Relaxed crystal structures

SrCaF4 (P21/m), relaxed in r2SCAN:
{"group": "P2_1/m", "cell": {"a": 6.123, "b": 3.691, "c": 7.178, "beta": 88.36}, "sites": [["Sr", "2e", 0.2488, 0.25, 0.1176], ["Ca", "2e", 0.7474, 0.25, 0.3963], ["F", "2e", 0.8507, 0.25, 0.0888], ["F", "2e", 0.3624, 0.25, 0.4405], ["F", "2e", 0.4815, 0.25, 0.8273], ["F", "2e", 0.9728, 0.25, 0.6584]]}

SrCaF4 (Pmn21), relaxed in r2SCAN:
{"group": "Pmn2_1", "cell": {"a": 3.706, "b": 6.127, "c": 7.185}, "sites": [["Sr", "2a", 0, -0.009, 0.115], ["Ca", "2a", 0, 0.5082, 0.3993], ["F", "2a", 0, 0.5841, 0.0784], ["F", "2a", 0, 0.1356, 0.4258], ["F", "2a", 0, 0.2294, 0.8298], ["F", "2a", 0, 0.7354, 0.6542]]}

SrCaF4 (Pmc21), relaxed in r2SCAN:
{"group": "Pmc2_1", "cell": {"a": 3.674, "b": 7.204, "c": 6.123}, "sites": [["Sr", "2a", 0, 0.8617, 0.25], ["Ca", "2b", 0.5, 0.3608, 0.2506], ["F", "2a", 0, 0.8102, 0.8548], ["F", "2b", 0.5, 0.6623, 0.138], ["F", "2a", 0, 0.59, 0.493], ["F", "2b", 0.5, 0.9192, 0.5368]]}

SrCaF4 (P-6), relaxed in r2SCAN:
{"group": "P-6", "cell": {"a": 6.228, "c": 7.095}, "sites": [["Ca", "2g", 0, 0, 0.2523], ["Sr", "1c", "1/3", "2/3", 0], ["Sr", "1d", "1/3", "2/3", 0.5], ["Sr", "1e", "2/3", "1/3", 0], ["Ca", "1f", "2/3", "1/3", 0.5], ["F", "3j", 0.2441, -0.0026, 0], ["F", "3k", 0.2606, 0.0163, 0.5], ["F", "6l", 0.5942, 0.0051, 0.2546]]}

SrCaF4 (P4/nmm), relaxed in r2SCAN:
{"group": "P4/nmm", "origin": 2, "cell": {"a": 3.826, "c": 11.691}, "sites": [["Ca", "2c", 0.25, 0.25, 0.1167], ["Sr", "2c", 0.25, 0.25, 0.6392], ["F", "2a", 0.75, 0.25, 0], ["F", "4f", 0.75, 0.25, 0.2327], ["F", "2c", 0.25, 0.25, 0.4298]]}

SrCaF4 (P4/nmm), relaxed in r2SCAN:
{"group": "P4/nmm", "origin": 2, "cell": {"a": 3.901, "c": 22.968}, "sites": [["Ca", "2c", 0.25, 0.25, 0.0588], ["Ca", "2c", 0.25, 0.25, 0.8238], ["Sr", "2c", 0.25, 0.25, 0.3005], ["Sr", "2c", 0.25, 0.25, 0.5704], ["F", "2a", 0.75, 0.25, 0], ["F", "4f", 0.75, 0.25, 0.1175], ["F", "4f", 0.75, 0.25, 0.2351], ["F", "4f", 0.75, 0.25, 0.3655], ["F", "2c", 0.25, 0.25, 0.4649]]}

SrCaF4 (Pnma), relaxed in r2SCAN:
{"group": "Pnma", "cell": {"a": 6.237, "b": 3.552, "c": 14.412}, "sites": [["Sr", "4c", 0.2355, 0.75, 0.1873], ["Ca", "4c", 0.2384, 0.25, 0.4393], ["F", "4c", 0.492, 0.75, 0.0656], ["F", "4c", 0.3594, 0.75, 0.3497], ["F", "4c", 0.1358, 0.25, 0.0586], ["F", "4c", 0.0324, 0.25, 0.2825]]}

SrCaF4 (Pnma), relaxed in r2SCAN:
{"group": "Pnma", "cell": {"a": 6.439, "b": 3.695, "c": 13.9}, "sites": [["Ca", "4c", 0.2251, 0.75, 0.1898], ["Sr", "4c", 0.2441, 0.25, 0.4346], ["F", "4c", 0.482, 0.75, 0.0802], ["F", "4c", 0.3823, 0.75, 0.3381], ["F", "4c", 0.1481, 0.25, 0.0621], ["F", "4c", 0.0961, 0.25, 0.2683]]}

BaCaF4 (Pnma), relaxed in r2SCAN:
{"group": "Pnma", "cell": {"a": 6.482, "b": 3.64, "c": 15.041}, "sites": [["Ba", "4c", 0.2359, 0.75, 0.1846], ["Ca", "4c", 0.2359, 0.25, 0.4414], ["F", "4c", 0.4981, 0.75, 0.0609], ["F", "4c", 0.3526, 0.75, 0.3552], ["F", "4c", 0.1326, 0.25, 0.0525], ["F", "4c", 0.0393, 0.25, 0.2884]]}
